Relaxed point defects in FeSi2 (P4/mmm)

Each is one defect in a periodic cell, named by the atoms that it adds and removes. Nearby atoms may have rearranged, and its site needn't be the most stable one. Unless it was free, the lattice is the bulk crystal's, which may come from another functional.

Cd in place of one Fe atom (CdFe17Si36, net moment 5.2 μB), relaxed in r2SCAN:
54
Lattice="0 8.0512 -5.1016 8.0512 0 -5.1016 0 -8.0512 -5.1016" pbc="T T T"
Si 6.713 -3.998 -11.579
Si 4.053 -1.338 -11.579
Si 6.715 -1.336 -11.576
Si 4.053 1.338 -11.579
Si 6.715 1.336 -11.576
Si 6.713 3.998 -11.579
Fe 5.397 -2.655 -10.203
Fe 2.694 0 -10.203
Fe 5.403 0 -10.203
Fe 5.397 2.655 -10.203
Si 6.558 -6.558 -8.764
Si 4.026 -4.026 -8.815
Si 6.713 -3.998 -8.827
Si 1.493 -1.493 -8.764
Si 4.053 -1.338 -8.827
Si 6.715 -1.336 -8.831
Si 4.053 1.338 -8.827
Si 6.715 1.336 -8.831
Si 1.493 1.493 -8.764
Si 4.026 4.026 -8.815
Si 6.713 3.998 -8.827
Si 6.558 6.558 -8.764
Si 1.493 -6.558 -6.541
Si 1.338 -3.998 -6.477
Si 4.026 -4.026 -6.489
Si 6.558 -1.493 -6.541
Si 1.336 -1.336 -6.474
Si 3.998 -1.338 -6.477
Si 1.336 1.336 -6.474
Si 3.998 1.338 -6.477
Si 6.558 1.493 -6.541
Si 1.338 3.998 -6.477
Si 4.026 4.026 -6.489
Si 1.493 6.558 -6.541
Fe 0 -5.357 -5.102
Fe 2.745 -5.306 -5.102
Fe 2.655 -2.655 -5.102
Fe 5.306 -2.745 -5.102
Fe 0 -2.648 -5.102
Fe 0 0 -5.102
Fe 2.648 0 -5.102
Fe 5.357 0 -5.102
Fe 0 2.648 -5.102
Fe 2.655 2.655 -5.102
Fe 5.306 2.745 -5.102
Fe 2.745 5.306 -5.102
Fe 0 5.357 -5.102
Si 1.338 -3.998 -3.726
Si 1.336 -1.336 -3.729
Si 3.998 -1.338 -3.726
Si 1.336 1.336 -3.729
Si 3.998 1.338 -3.726
Si 1.338 3.998 -3.726
Cd 0 0 0

Cd in place of one Si atom (CdFe18Si35, net moment 0.6 μB), relaxed in r2SCAN:
54
Lattice="0 8.0512 -5.1016 8.0512 0 -5.1016 0 -8.0512 -5.1016" pbc="T T T"
Si 6.693 -4.009 -11.599
Si 4.042 -1.358 -11.599
Si 6.725 -1.326 -11.593
Si 4.043 1.342 -11.595
Si 6.727 1.342 -11.583
Si 6.725 4.01 -11.593
Fe 8.001 -5.317 -10.304
Fe 2.734 -0.051 -10.304
Fe 5.367 -2.684 -10.212
Fe 8.048 -2.666 -10.206
Fe 5.385 -0.003 -10.206
Fe 5.385 2.687 -10.206
Fe 8.048 5.35 -10.206
Fe 8.041 -0.01 -10.145
Fe 8.041 2.694 -10.145
Si 6.704 -6.709 -8.852
Si 1.342 -1.347 -8.852
Si 4.031 1.342 -8.852
Si 4.043 -4.008 -8.819
Si 6.723 -4.039 -8.835
Si 6.692 -1.36 -8.819
Si 4.012 -1.328 -8.835
Si 6.688 1.342 -8.81
Si 4.012 4.012 -8.835
Si 6.692 4.043 -8.819
Si 6.723 6.723 -8.835
Cd 1.342 1.342 -8.624
Si 1.342 -6.709 -6.46
Si 1.342 -4.009 -6.493
Si 4.042 -4.009 -6.497
Si 6.693 -1.358 -6.497
Si 1.342 -1.324 -6.482
Si 4.01 -1.326 -6.491
Si 4.008 1.342 -6.482
Si 6.692 1.342 -6.493
Si 1.342 4.008 -6.482
Si 4.01 4.01 -6.491
Si 1.342 6.692 -6.493
Si 1.342 1.342 -6.293
Fe 2.734 -5.317 -5.203
Fe 8.001 -0.051 -5.203
Fe 2.687 -2.666 -5.104
Fe 5.367 -2.684 -5.11
Fe 5.35 -0.003 -5.104
Fe 5.35 2.687 -5.104
Fe 2.687 5.35 -5.104
Fe 2.694 -0.01 -5.044
Fe 2.694 2.694 -5.044
Si 1.342 -4.02 -3.75
Si 1.342 -1.363 -3.708
Si 4.043 -1.36 -3.718
Si 1.342 1.342 -3.68
Si 4.047 1.342 -3.708
Si 1.342 4.047 -3.708
